Relaxed structures: amorphous SiO2/HfO2 with an oxide layer of 75% Mg and 25% Hg

Each slab has the added oxide between SiO2 below and HfO2 above. Learned potentials melted, quenched and relaxed it. DFT then relaxed only its middle, for up to 12 steps.

A slab (Hf24Hg2Mg6O104Si24), relaxed in r2SCAN:
160
Lattice="10.5 0 0 0 10.5 0 0 0 28" pbc="T T F"
O 9.453 1.031 5.031
O 2.692 1.472 5.043
O 0.976 9.902 5.023
O 9.105 8.671 5.23
O 3.424 9.337 5.216
O 3.265 4.152 5.266
O 4.354 6.725 5.289
O 8.498 3.562 5.413
Si 9.963 10.041 5.543
Si 2.359 10.477 5.638
O 0.69 3.065 5.661
O 5.934 4.643 5.701
Si 9.647 2.476 5.826
Si 2.338 2.895 5.794
O 8.193 6.123 5.756
Si 4.397 5.188 5.904
Si 4.208 8.184 6.036
Si 7.524 4.675 6.141
O 5.645 8.907 6.315
Si 8.807 7.499 6.363
O 10.143 7.243 7.226
O 9.979 10.101 7.165
O 2.252 0.192 7.27
O 9.347 2.107 7.389
O 2.799 2.696 7.35
O 3.351 7.867 7.389
O 7.481 0.161 7.516
O 3.961 5.355 7.472
O 7.769 8.031 7.47
Si 6.704 9.219 7.5
O 7.533 4.379 7.727
Si 9.003 0.622 7.946
Si 2.952 1.328 8.215
Si 3.072 6.487 8.225
O 1.5 6.109 8.358
O 4.458 0.77 8.479
Si 10.497 6.66 8.687
O 6.005 9.171 8.932
O 9.523 5.405 9.14
Si 8.106 4.576 9.215
O 8.935 0.683 9.541
O 2.2 1.529 9.624
O 3.675 6.89 9.687
O 10.412 7.916 9.704
Si 5.268 10.41 9.651
O 8.07 3.112 9.924
O 6.991 5.421 10.008
O 6.336 0.99 10.308
Si 7.886 1.581 10.424
O 1.536 9.729 10.647
O 4.367 9.471 10.672
Si 4.236 7.821 10.902
Si 1.889 0.788 11.057
Si 0.27 8.757 11.07
O 5.666 7.175 11.383
Si 6.563 5.811 11.507
O 0.564 1.446 11.716
O 9.623 9.726 11.716
O 8.39 1.494 11.947
O 3.267 1.187 11.962
Hg 4.362 2.918 11.968
O 5.398 4.729 12.149
O 3.304 7.55 12.192
O 0.324 7.556 12.16
Si 9.757 0.715 12.404
O 7.864 6.046 12.417
O 1.7 9.687 13.248
Mg 4.442 6.187 13.251
Mg 3.682 10.07 13.421
Hf 9.239 6.941 13.623
Hf 1.804 7.543 13.717
O 5.544 9.695 13.72
O 9.856 0.769 14.004
O 0.385 5.959 14.087
O 2.941 5.934 14.441
O 5.558 7.088 14.44
O 7.867 8.428 14.572
Si 6.185 8.561 14.652
O 0.133 8.309 14.842
O 3.011 0.681 14.97
O 3.138 8.53 15.032
Hf 0.957 10.3 15.046
O 8.613 6.162 15.421
Mg 8.718 1.392 15.749
Hg 3.451 2.643 15.744
O 9.115 3.345 15.783
Mg 1.437 5.494 15.801
Mg 4.006 6.835 15.914
O 5.697 8.977 16.236
O 9.467 10.107 16.331
O 0.718 1.437 16.39
Si 8.842 4.849 16.379
Hf 9.103 8.152 16.42
O 5.485 3.381 16.503
Hf 3.806 9.896 16.517
O 2.022 3.893 16.762
O 7.115 1.2 16.945
O 1.762 9.67 16.909
O 10.329 5.14 17.023
O 5.387 6.409 17.148
O 2.453 6.503 17.261
O 4.525 1.065 17.358
Si 5.8 2.068 17.399
Hf 0.201 3.092 17.367
O 7.796 4.76 17.553
O 7.831 7.94 17.856
O 10.448 8.179 17.93
Hf 0.12 0.017 18.063
O 9.435 1.758 18.227
O 3.888 8.684 18.17
Hf 5.915 4.895 18.261
Hf 5.882 8.089 18.32
Hf 1.957 8.06 18.628
O 4.114 4.28 18.761
Hf 2.308 4.8 18.78
O 6.31 2.58 18.915
Hf 7.722 0.874 19.007
O 1.07 3.225 19.165
O 6.37 9.89 19.297
O 9.106 9.996 19.266
O 1.337 9.851 19.442
O 1.242 6.404 19.486
O 6.191 6.479 19.472
Mg 9.016 8.098 19.517
O 2.422 1.156 21.045
O 7.672 1.155 21.046
O 2.421 4.65 21.043
O 7.671 4.652 21.048
O 2.42 8.155 21.04
O 7.669 8.153 21.045
O 5.144 1.151 21.234
O 10.394 1.159 21.241
O 5.143 4.648 21.239
O 10.392 4.654 21.239
O 5.142 8.149 21.237
O 10.392 8.155 21.241
Hf 1.011 2.906 21.529
Hf 6.261 2.9 21.527
Hf 1.006 6.404 21.524
Hf 6.257 6.4 21.528
Hf 1.008 9.906 21.527
Hf 6.259 9.901 21.527
Hf 3.676 1.15 22.628
Hf 8.924 1.155 22.632
Hf 3.673 4.647 22.628
Hf 8.924 4.652 22.632
Hf 3.67 8.149 22.626
Hf 8.921 8.153 22.631
O 2.381 2.904 23.004
O 7.63 2.903 23.004
O 2.376 6.405 22.996
O 7.626 6.406 23.003
O 2.378 9.901 23
O 4.82 9.9 23.05
O 7.627 9.904 23.003
O 4.823 2.897 23.053
O 10.072 2.906 23.057
O 4.817 6.398 23.052
O 10.069 6.402 23.053
O 10.069 9.905 23.052

A slab (Hf24Hg2Mg6O104Si24), relaxed in r2SCAN:
160
Lattice="10.5 0 0 0 10.5 0 0 0 28" pbc="T T F"
O 9.097 1.572 5.057
O 8.231 4.339 5.145
O 7.171 6.848 5.147
O 8.261 9.441 5.203
O 0.413 10.182 5.446
Si 9.341 0.075 5.708
Si 8.939 3.014 5.849
O 5.529 4.785 5.817
Si 7.1 5.345 5.827
Si 7.196 8.347 5.835
O 3.192 10.084 5.798
O 5.653 8.899 5.853
O 5.599 0.946 6.031
O 2.897 3.779 6.27
O 10.487 3.394 6.36
Si 4.717 10.113 6.418
Si 1.708 10.411 6.43
O 1.726 1.472 6.868
O 7.702 2.66 6.872
Si 1.526 3.075 6.934
Si 4.393 4.19 6.876
Si 6.295 1.896 7.17
O 9.164 0.213 7.326
O 7.541 5.536 7.387
O 7.702 8.119 7.364
O 5.116 2.912 7.572
O 1.435 9.415 7.686
O 4.487 10.1 8.027
O 4.138 5.215 8.109
Si 7.386 6.855 8.331
O 6.744 0.899 8.361
O 1.603 3.578 8.467
Si 8.28 0.438 8.646
O 5.848 6.997 8.83
Si 1.352 9.116 9.258
Si 4.962 5.772 9.414
O 8.476 6.816 9.504
O 0.503 7.758 9.544
O 9.111 1.48 9.568
O 8.018 9.659 9.64
Si 4.075 10.068 9.6
O 10.423 5.134 9.771
O 2.857 8.949 9.821
Si 1.02 3.941 9.887
O 0.612 10.351 9.995
O 6.04 4.744 10.13
Si 9.961 6.657 10.093
O 3.543 0.944 10.175
O 5.363 9.455 10.374
Si 10.325 1.135 10.577
O 0.589 2.557 10.625
O 4.041 6.349 10.616
O 2.206 4.465 10.834
Si 6.87 9.82 10.811
O 6.973 0.879 11.26
Si 6.598 4.633 11.671
O 9.86 6.857 11.733
O 8.206 4.872 11.833
Mg 3.31 1.575 11.924
O 7.235 8.848 12.045
O 10.145 0.788 12.173
Si 4.226 6.385 12.233
O 6.274 3.196 12.289
Si 1.958 4.422 12.443
O 5.712 5.739 12.526
Si 6.474 1.617 12.629
O 0.366 4.694 12.715
Si 9.449 5.542 12.697
Hg 9.375 9.264 12.79
O 4.946 1.045 12.874
O 2.279 2.932 12.944
O 4.227 7.865 12.898
O 2.99 5.577 12.954
Hg 1.996 8.797 13.031
O 2.382 0.41 13.622
Mg 0.784 1.744 13.587
Mg 5.992 8.612 13.569
O 7.446 1.295 13.842
O 8.992 5.873 14.168
O 7.899 8.765 14.586
Hf 4.126 0.767 14.771
O 10.442 2.351 15.149
O 5.396 9.773 15.093
O 4.96 2.427 15.256
Mg 7.524 0.207 15.392
Mg 7.998 4.78 15.456
O 6.848 6.406 15.65
Si 7.832 7.7 15.8
O 9.011 0.229 16.715
O 9.22 7.583 16.667
O 3.84 0.61 16.813
O 9.29 4.382 16.866
O 6.485 0.832 17.048
Hf 0.112 2.712 17.043
O 6.689 4.173 16.956
O 1.367 4.286 17.006
O 4.141 4.395 16.996
O 4.302 7.751 16.983
O 1.295 7.892 17.028
O 6.962 8.431 17.002
O 1.11 0.727 17.101
Hf 5.273 2.623 17.221
Hf 5.28 5.979 17.283
Mg 0.09 5.993 17.372
Hf 0.054 9.493 17.393
Hf 5.208 9.568 17.363
Hf 7.91 0.714 18.514
Hf 2.568 0.803 18.534
O 9.081 2.41 18.463
Hf 8.039 4.207 18.526
Hf 2.667 4.306 18.522
Hf 2.685 7.748 18.519
O 3.802 2.482 18.616
Hf 8.045 7.714 18.676
O 9.076 6.024 18.824
O 3.845 6.058 18.794
O 9.128 9.426 18.85
O 3.76 9.546 18.776
O 6.536 6.124 18.87
O 1.304 2.55 18.966
O 6.59 2.558 18.993
O 1.356 6.055 19.007
O 1.269 9.542 19.031
O 6.487 9.607 19.047
O 2.441 0.793 20.657
O 7.693 0.801 20.664
O 2.443 4.297 20.659
O 7.693 4.291 20.664
O 2.442 7.795 20.663
O 7.692 7.795 20.663
O 5.165 0.796 20.853
O 10.414 0.795 20.853
O 5.165 4.294 20.857
O 10.415 4.296 20.855
O 5.166 7.794 20.858
O 10.414 7.796 20.857
Hf 1.029 2.546 21.139
Hf 6.283 2.545 21.149
Hf 1.03 6.046 21.145
Hf 6.279 6.044 21.147
Hf 1.03 9.545 21.143
Hf 6.28 9.546 21.145
Hf 3.693 0.793 22.243
Hf 8.946 0.795 22.248
Hf 3.693 4.293 22.245
Hf 8.945 4.294 22.248
Hf 3.694 7.794 22.247
Hf 8.944 7.795 22.247
O 2.399 2.546 22.613
O 7.65 2.548 22.627
O 2.399 6.045 22.62
O 7.65 6.046 22.62
O 2.399 9.549 22.618
O 7.65 9.549 22.618
O 4.841 2.543 22.671
O 10.094 2.544 22.668
O 4.841 6.043 22.671
O 10.092 6.045 22.671
O 4.84 9.544 22.669
O 10.092 9.545 22.671

A slab (Hf24Hg2Mg6O104Si24), relaxed in r2SCAN:
160
Lattice="10.5 0 0 0 10.5 0 0 0 29" pbc="T T F"
O 8.393 4.509 5.495
O 8.244 7.063 5.485
O 7.973 9.884 5.569
O 0.347 5.81 5.706
O 7.394 2.097 5.837
O 5.726 4.216 5.97
O 3.001 4.612 5.999
Si 9.213 5.822 6.021
O 9.852 1.128 6.173
Si 8.248 0.815 6.346
Si 7.237 3.66 6.274
Si 8.273 8.459 6.326
O 0.649 3.451 6.417
Si 1.443 4.853 6.51
O 4.195 2.248 6.606
Si 4.308 3.884 6.693
O 9.821 8.393 6.763
Si 0.405 1.994 7.053
O 1.873 1.411 7.304
O 9.158 5.789 7.648
O 1.326 9.439 7.573
Si 3.43 1.327 7.694
O 7.431 8.527 7.742
O 3.8 10.243 7.798
O 7.784 0.582 7.899
O 7.485 3.846 7.886
O 1.698 5.361 8.04
Si 0.031 8.687 8.166
O 4.382 4.26 8.297
O 10.147 2.132 8.449
O 3.086 7.684 8.36
Si 2.68 9.255 8.421
Si 8.338 4.94 8.744
Si 7.905 9.722 8.78
Si 1.965 6.646 8.979
O 0.535 7.417 9.036
O 9.495 9.501 9.11
O 3.798 1.893 9.166
Si 4.599 3.236 9.582
O 7.462 6.048 9.588
O 9.132 4.086 9.839
Si 9.784 2.6 9.956
O 2.386 9.606 9.997
O 6.963 9.941 10.008
O 6.041 2.91 10.137
O 2.474 6.201 10.444
O 5.096 6.138 10.74
O 8.872 1.523 10.752
O 3.72 3.88 10.792
O 0.505 2.966 10.979
Si 6.683 6.351 10.99
Si 3.708 5.449 11.18
O 4.717 9.728 11.166
Mg 7.041 1.917 11.411
Si 6.292 9.474 11.398
Si 3.145 9.968 11.38
O 6.764 7.919 11.543
O 2.641 0.953 11.789
Hg 9.585 10.247 12.023
O 7.326 5.418 12.115
O 6.822 0.083 12.443
Si 0.28 3.727 12.401
O 0.555 5.304 12.581
O 2.788 8.986 12.623
O 3.58 5.365 12.787
Si 2.092 1.61 13.178
O 6.549 2.795 13.183
O 1.669 3.221 13.192
O 9.45 3.289 13.224
Hg 9.331 7.917 13.178
O 0.797 0.881 13.729
Hf 7.831 4.494 13.79
Hf 4.737 3.569 14.036
O 3.465 1.767 14.052
Hf 1.931 5.41 14.079
Si 3.139 8.493 14.118
Mg 6.697 0.971 14.25
O 8.877 6.155 14.292
O 4.67 7.862 14.28
O 2.046 7.354 14.46
O 6.009 4.965 14.631
O 5.469 10.159 15.097
O 8.346 0.565 15.203
Mg 10.096 1.438 15.172
O 3.44 4.637 15.191
O 7.342 8.4 15.204
Si 5.749 8.594 15.337
O 2.865 9.592 15.288
O 5.399 2.329 15.528
O 0.75 5.216 15.771
Hf 3.909 0.837 15.918
Mg 4.845 5.913 15.937
O 8.232 4.225 15.989
O 9.96 7.904 16.15
Hf 9.135 6.059 16.322
Mg 1.31 8.642 16.35
Hf 8.689 9.496 16.384
O 0.121 10.341 16.379
Mg 6.598 3.365 16.719
O 5.259 7.819 16.729
O 2.465 1.526 17.047
O 10.203 2.317 16.962
Si 1.317 5.376 17.317
O 2.082 6.849 17.266
O 5.381 4.698 17.367
O 4.892 0.455 17.569
O 7.812 6.84 17.585
O 7.374 9.659 17.929
Hf 0.842 0.846 17.976
O 2.353 4.34 17.96
O 10.271 5.188 17.987
O 7.549 2.273 18.155
O 2.031 9.447 18.254
Hf 9.288 3.313 18.437
Hf 6.393 7.833 18.547
Hf 6.255 0.762 18.842
Hf 4.134 4.358 18.794
Hf 2.815 7.757 19.015
O 10.076 10.089 19.012
O 4.543 6.473 19.126
O 5.007 2.583 19.26
O 0.166 2.315 19.411
O 1.443 6.681 19.734
O 5.536 9.405 19.706
O 6.827 6.996 20.34
O 8.725 3.874 20.573
O 9.198 7.922 20.611
O 3.53 4.361 20.872
Hf 9.955 9.891 20.946
O 3.548 0.981 21.032
O 6.161 0.979 20.981
O 8.868 1.083 21.01
O 6.058 4.426 20.991
O 3.598 7.83 20.996
O 0.776 4.453 21.215
Hf 0.106 6.45 21.198
Hf 5.038 2.707 21.368
Hf 5.144 6.241 21.398
O 0.848 0.794 21.54
Hf 10.206 2.651 21.475
O 0.87 8.398 21.745
Hf 4.945 9.92 21.711
Hf 7.719 7.662 22.069
O 5.743 8.189 22.2
Hf 7.63 4.354 22.393
O 9.023 6.087 22.405
Hf 7.498 1.041 22.546
Hf 2.324 4.456 22.517
O 8.458 9.562 22.508
Hf 2.423 1.177 22.679
Hf 2.564 7.803 22.654
O 3.671 2.777 22.908
O 6.392 2.793 22.876
O 6.593 6.028 22.895
O 3.749 6.069 22.917
O 8.867 2.71 23.027
O 1.294 6.212 22.959
O 1.193 2.786 23.08
O 3.125 9.758 23.103
O 5.882 0.098 23.286

A slab (Hf24Hg2Mg6O104Si24), relaxed in r2SCAN:
160
Lattice="10.5 0 0 0 10.5 0 0 0 28" pbc="T T F"
O 4.413 2.258 5.051
O 3.94 5.146 5.101
O 2.058 3.404 5.24
O 4.41 7.723 5.355
O 5.436 10.142 5.442
O 2.868 0.084 5.512
O 1.858 6.798 5.51
Si 3.628 3.621 5.585
O 9.622 7.086 5.559
O 0.536 1.276 5.748
O 7.02 7.79 5.717
Si 4.308 0.776 5.8
Si 3.434 6.524 5.837
O 0.703 9.109 5.929
Si 5.616 8.594 6.006
O 10.113 3.799 6.081
Si 0.883 2.815 6.169
O 7.891 5.193 6.19
Si 0.564 7.515 6.187
Si 1.424 10.497 6.248
Si 8.194 6.815 6.311
O 8.135 2.381 6.902
Si 8.693 3.921 6.854
O 3.928 3.719 7.174
O 4.317 1.161 7.391
O 3.536 6.479 7.447
O 5.439 8.671 7.623
O 1.507 2.741 7.685
O 0.491 7.145 7.783
O 1.609 0.13 7.87
O 6.822 0.281 7.919
O 8.406 7.182 7.891
Si 4.563 2.6 8.128
Si 7.302 1.797 8.186
O 6.127 2.892 8.226
O 8.848 4.271 8.415
Si 1.221 1.483 8.672
Si 9.74 7.282 8.83
Si 6.03 9.64 8.773
O 10.164 1.62 9.08
Si 3.649 6.587 9.057
O 5.159 6.846 9.574
O 6.972 8.625 9.639
O 7.751 1.795 9.722
O 4.102 2.631 9.653
O 9.741 8.577 9.733
O 2.651 7.703 9.751
O 4.942 10.221 9.82
Si 8.836 4.88 9.89
O 3.278 5.226 9.873
O 9.972 6.013 9.873
O 1.897 1.493 10.145
O 7.441 5.704 10.097
Si 6.615 7.112 10.204
Si 9.22 1.992 10.348
O 9.225 3.586 10.832
Si 3.148 2.206 10.856
Si 2.413 7.967 11.342
Mg 9.818 9.416 11.424
Si 4.636 10.118 11.405
O 9.331 0.907 11.516
Si 3.389 5.06 11.487
O 3.881 1.033 11.749
O 2.752 3.533 11.715
O 6.713 7.4 11.785
O 3.763 8.812 11.803
O 1.209 8.86 11.929
O 2.393 6.403 12.067
O 5.994 9.989 12.309
O 4.668 5.204 12.378
Si 6.766 8.589 12.868
Mg 8.028 0.969 13.011
O 8.292 9.166 13.067
Hg 1.951 10.343 13.612
O 6.863 2.282 13.949
Mg 2.004 5.992 14.045
O 5.912 7.863 14.048
Mg 5.255 5.923 14.091
O 9.566 0.901 14.239
Hg 4.835 1.921 14.181
O 2.848 1.522 14.569
O 0.443 8.986 14.745
O 0.341 6.232 14.982
O 6.599 5.077 15.19
O 3.529 5.911 15.173
Hf 8.92 9.815 15.212
O 6.948 10.016 15.229
O 3.635 9.66 15.273
Hf 7.568 3.468 15.468
Mg 10.351 1.897 15.741
O 9.559 3.699 15.712
Si 0.322 7.684 15.7
Hf 5.364 8.962 15.747
O 9.376 8.097 16.398
O 9.075 0.643 16.729
O 4.777 1.822 16.668
Hf 3.189 0.604 16.765
O 1.461 1.739 16.8
O 5.319 7.219 16.893
O 1.458 7.414 16.863
Hf 10.282 5.053 17.163
Hf 3.382 5.831 17.199
O 6.954 3.373 17.294
Mg 6.523 5.458 17.314
O 8.476 5.879 17.297
O 1.878 4.567 17.492
O 4.856 9.767 17.565
O 4.731 4.59 17.911
O 2.247 9.888 18.044
Hf 5.346 2.612 18.366
O 10.165 3.705 18.449
O 7.339 9.131 18.36
Hf 8.648 7.534 18.478
Hf 8.647 0.315 18.61
Hf 1.349 2.651 18.574
Hf 5.377 8.233 18.687
Hf 1.344 8.372 18.694
O 9.982 9.17 18.756
O 3.361 1.827 18.873
O 3.391 7.138 18.871
O 10.444 6.605 18.974
O 6.87 1.316 19.07
O 10.402 1.269 19.135
O 6.777 6.704 19.078
O 1.608 2.699 20.706
O 5.109 2.696 20.704
O 8.61 2.696 20.704
O 1.608 7.949 20.714
O 5.108 7.947 20.709
O 8.613 7.946 20.712
O 1.611 0.172 20.903
O 5.111 0.171 20.901
O 8.614 0.17 20.904
O 1.611 5.423 20.906
O 5.109 5.423 20.905
O 8.612 5.421 20.904
Hf 3.361 1.286 21.189
Hf 6.863 1.284 21.188
Hf 10.362 1.286 21.191
Hf 3.36 6.537 21.197
Hf 6.862 6.535 21.195
Hf 10.361 6.537 21.198
Hf 1.61 3.949 22.292
Hf 5.11 3.947 22.29
Hf 8.611 3.947 22.29
Hf 1.611 9.202 22.296
Hf 5.111 9.2 22.293
Hf 8.613 9.199 22.295
O 3.363 2.655 22.66
O 6.861 2.655 22.658
O 10.358 2.654 22.663
O 3.359 5.096 22.72
O 6.861 5.096 22.718
O 10.361 5.095 22.72
O 3.366 7.906 22.669
O 6.858 7.907 22.663
O 10.359 7.904 22.672
O 3.36 10.348 22.716
O 6.862 10.348 22.715
O 10.363 10.346 22.719

A slab (Hf24Hg2Mg6O104Si24), relaxed in r2SCAN:
160
Lattice="10.5 0 0 0 10.5 0 0 0 29" pbc="T T F"
O 0.461 9.756 5.492
O 0.655 1.933 5.598
O 9.621 7.134 5.688
O 3.019 0.403 5.925
O 9.746 4.379 5.992
Si 1.363 0.512 6.102
Si 9.87 8.713 6.186
O 8.379 9.39 6.176
Si 10.28 2.947 6.583
Si 9.252 5.818 6.635
O 5.738 10.232 6.605
O 7.651 5.815 7.041
O 3.642 8.702 7.043
Si 4.124 10.233 6.983
O 8.962 2.128 7.121
O 4.944 6.432 7.119
Si 7.14 9.61 7.233
O 2.16 6.698 7.582
O 0.056 8.493 7.639
O 1.25 0.537 7.718
Si 6.43 6.566 7.833
Si 3.674 7.267 7.754
O 0.745 3.134 7.898
O 6.796 8.162 7.897
O 10.139 5.967 7.992
Si 0.728 7.141 8.234
O 7.773 0.113 8.346
O 4.055 0.388 8.476
Si 8.644 1.46 8.573
Si 0.999 1.764 8.755
O 7.54 2.388 9.31
O 3.961 7.389 9.349
O 10.032 1.401 9.436
O 6.143 5.999 9.355
O 2.277 1.978 9.68
O 0.902 7.19 9.844
Si 3.699 1.204 9.852
O 4.918 2.278 10.057
Si 5.242 7.021 10.312
Si 6.468 2.017 10.472
O 6.102 8.379 10.635
O 10.479 4.862 10.92
O 6.505 0.481 10.967
Si 0.26 6.432 11.132
O 3.514 0.37 11.23
Hg 8.714 4.038 11.327
O 9.365 7.186 11.508
Si 6.599 9.516 11.645
O 6.987 2.983 11.666
O 4.852 6.376 11.669
O 8.153 9.383 12.102
O 1.26 6.708 12.406
Hg 3.61 5.069 12.481
Si 2.746 0.091 12.661
Si 9.09 8.233 12.705
O 2.65 8.947 12.663
O 5.73 9.444 12.998
O 1.39 0.746 13.08
O 0.014 8.855 13.244
Si 1.483 8.047 13.309
O 2.497 3.74 13.433
Mg 6.553 2.621 13.544
O 5.569 4.173 13.73
O 3.835 0.479 13.891
O 8.427 7.498 13.957
O 8.375 2.285 14.125
O 8.797 4.893 14.066
Si 5.271 10.26 14.3
Mg 0.348 0.105 14.624
O 0.267 3.1 14.559
O 6.16 1.036 14.673
Si 9.218 3.472 14.785
Si 1.704 3.865 14.806
O 4.121 6.127 14.856
Si 8.206 6.199 14.89
O 1.768 7.827 14.864
Si 5.363 5.136 14.981
O 6.666 6.102 15.221
Mg 7.849 1.137 15.649
O 1.367 5.234 15.628
Mg 3.655 7.783 15.65
O 5.07 9.32 15.602
Mg 3.209 1.344 15.716
O 9.192 10.228 15.724
O 1.828 0.016 15.949
O 2.47 3.106 16.068
Mg 0.452 6.987 16.08
O 9.098 6.31 16.224
O 5.33 4.159 16.304
O 8.819 3.465 16.358
O 7.228 0.629 17.531
O 3.944 0.756 17.544
O 0.334 8.551 17.456
Hf 2.055 4.662 17.566
O 7.214 8.538 17.553
O 3.575 8.633 17.56
Hf 9.024 9.675 17.634
O 3.688 5.997 17.699
Hf 5.478 9.652 17.744
O 0.434 5.989 17.817
Hf 1.88 9.965 17.821
O 0.073 0.58 17.906
Hf 9.175 4.776 17.891
O 7.204 5.514 18.051
Hf 5.28 4.651 18.175
O 0.548 3.54 18.308
O 3.42 3.573 18.61
O 8.717 3.046 19.047
O 5.749 2.971 19.152
Hf 7.248 7.199 19.206
Hf 7.274 1.689 19.28
Hf 3.928 1.812 19.266
Hf 0.015 1.924 19.303
Hf 0.303 7.309 19.328
Hf 3.614 7.299 19.281
O 5.445 8.343 19.288
O 9.011 8.328 19.299
O 1.941 8.542 19.505
O 2.031 0.922 19.555
O 5.519 0.462 19.672
O 9.1 5.846 19.731
O 8.923 0.542 19.776
O 2.027 5.909 19.764
O 5.384 5.928 19.797
O 0.244 1.782 21.402
O 3.741 1.783 21.399
O 7.243 1.784 21.399
O 0.246 7.035 21.395
O 3.744 7.033 21.397
O 7.246 7.035 21.396
O 0.241 4.506 21.596
O 3.744 4.507 21.595
O 7.241 4.506 21.594
O 0.243 9.755 21.595
O 3.743 9.756 21.592
O 7.245 9.758 21.593
Hf 1.993 0.37 21.883
Hf 5.494 0.371 21.881
Hf 8.995 0.371 21.885
Hf 1.992 5.62 21.879
Hf 5.493 5.622 21.881
Hf 8.991 5.62 21.882
Hf 0.242 3.034 22.985
Hf 3.743 3.034 22.984
Hf 7.24 3.034 22.984
Hf 0.243 8.282 22.983
Hf 3.743 8.284 22.981
Hf 7.244 8.285 22.981
O 1.993 1.738 23.356
O 5.492 1.738 23.354
O 8.994 1.739 23.356
O 1.992 4.18 23.407
O 5.492 4.18 23.408
O 8.989 4.18 23.41
O 1.992 6.988 23.351
O 5.495 6.99 23.352
O 8.993 6.989 23.353
O 1.994 9.429 23.409
O 5.492 9.43 23.406
O 8.992 9.431 23.411

A slab (Hf24Hg2Mg6O104Si24), relaxed in r2SCAN:
160
Lattice="10.5 0 0 0 10.5 0 0 0 28" pbc="T T F"
O 3.448 8.718 5.087
O 0.634 7.739 5.242
O 6.03 9.548 5.217
O 8.596 8.468 5.576
O 4.009 0.845 5.684
O 7.993 0.663 5.849
Si 2.166 7.961 5.813
Si 4.506 9.771 5.799
O 9.42 3.087 5.967
O 2.666 6.396 6.039
Si 7.485 9.611 5.99
O 9.349 5.873 6.059
Si 9.773 7.464 6.132
O 10.472 0.589 6.233
O 3.148 3.468 6.151
Si 9.185 1.55 6.527
Si 3.411 1.947 6.746
Si 2.521 4.906 6.747
Si 9.834 4.478 6.772
O 0.948 4.583 6.921
O 1.863 9.152 6.927
Si 1.078 0.036 7.289
O 2.069 1.305 7.404
O 4.611 9.432 7.396
O 7.209 9.273 7.553
O 10.144 7.732 7.708
O 4.399 2.02 8.044
O 8.902 1.745 8.127
O 3.348 5.159 8.105
O 9.188 4.302 8.261
Si 5.838 8.989 8.351
O 0.243 10.16 8.629
O 5.655 7.423 8.739
Si 10.1 8.699 9.037
Si 9.497 2.907 9.1
O 0.476 2.62 9.517
Si 4.126 2.18 9.626
O 2.888 7.658 9.569
Si 3.244 4.969 9.69
Hg 2.926 9.614 9.743
O 8.736 9.129 9.848
O 5.62 9.809 9.783
O 3.137 3.403 10.025
O 3.137 1.037 10.159
Si 5.653 6.753 10.237
O 0.399 7.871 10.169
O 8.479 2.878 10.348
O 1.873 5.525 10.332
O 4.683 5.477 10.27
O 5.417 2.409 10.553
Si 1.776 7.111 10.619
O 7.166 6.462 10.766
Mg 1.502 1.872 10.914
O 5.096 7.805 11.36
Si 5.493 9.386 11.402
Si 8.519 9.269 11.46
Si 8.403 3.593 11.765
O 9.187 5.043 11.771
O 7.01 9.582 11.914
O 6.867 4.038 11.975
Si 8.215 6.343 12.017
O 1.721 10.287 11.995
Si 5.59 3.058 12.051
O 9.009 7.814 12.07
O 1.954 7.393 12.178
O 9.463 10.412 12.151
O 4.351 10.03 12.337
O 0.561 2.227 12.538
O 4.486 4.057 12.759
O 8.591 2.446 12.897
Mg 0.708 8.802 12.886
Si 9.788 1.353 12.956
Si 2.885 10.3 13.122
O 5.623 1.907 13.162
O 7.707 6.193 13.54
Mg 3.264 7.419 13.697
O 2.862 1.199 13.919
Hg 5.602 5.543 13.97
O 2.476 9.128 14.182
O 5.108 7.675 14.4
O 10.16 0.927 14.481
Mg 1.117 2.391 14.526
Hf 4.225 2.589 14.451
O 2.516 3.695 14.485
O 10.283 8.5 14.553
Mg 8.87 7.105 14.823
O 2.282 6.514 15.122
O 7.608 8.561 15.127
O 7.489 0.75 15.198
Hf 8.999 10.056 15.529
Si 6.093 8.145 15.619
O 4.593 4.231 15.768
Hf 1.237 7.93 16.146
O 4.673 1.701 16.194
Hf 2.425 4.744 16.171
O 0.781 3.468 16.315
O 9.977 6.775 16.371
O 6.379 6.797 16.503
O 5.491 9.361 16.524
Hf 6.385 0.736 16.821
O 0.132 9.606 16.844
O 6.702 2.724 17.31
O 8.181 10.28 17.471
Hf 4.738 3.405 17.62
O 1.5 6.217 17.56
O 2.854 8.411 17.598
O 9.313 2.41 17.841
O 2.79 3.038 17.776
O 3.848 5.391 17.795
O 8.287 5.134 18.132
Hf 0.772 2.703 18.195
Hf 9.989 6.265 18.277
Mg 4.459 9.533 18.305
Hf 6.774 6.527 18.415
O 8.385 7.696 18.579
Hf 9.69 9.65 18.587
Hf 7.893 3.288 18.707
O 5.445 0.759 18.782
Hf 3.044 6.821 18.768
O 0.344 0.806 19.027
O 0.252 4.452 19.041
O 5.923 4.503 19.004
O 5.161 7.748 19.002
O 0.367 7.98 19.037
O 1.779 2.713 20.624
O 7.029 2.703 20.625
O 1.782 6.201 20.619
O 7.031 6.205 20.622
O 1.781 9.704 20.623
O 7.032 9.699 20.625
O 4.504 2.702 20.818
O 9.752 2.707 20.816
O 4.506 6.202 20.815
O 9.755 6.205 20.812
O 4.506 9.701 20.816
O 9.757 9.708 20.818
Hf 0.37 0.958 21.108
Hf 5.62 0.952 21.109
Hf 0.372 4.456 21.106
Hf 5.621 4.454 21.108
Hf 0.373 7.954 21.103
Hf 5.624 7.952 21.108
Hf 3.036 2.704 22.207
Hf 8.286 2.704 22.208
Hf 3.037 6.202 22.204
Hf 8.289 6.203 22.206
Hf 3.037 9.701 22.206
Hf 8.287 9.702 22.207
O 1.743 0.96 22.578
O 4.183 0.951 22.631
O 6.993 0.953 22.578
O 9.434 0.956 22.633
O 1.744 4.46 22.581
O 4.186 4.453 22.632
O 6.995 4.457 22.578
O 9.437 4.455 22.631
O 1.745 7.953 22.575
O 4.186 7.952 22.632
O 6.996 7.954 22.582
O 9.437 7.953 22.628
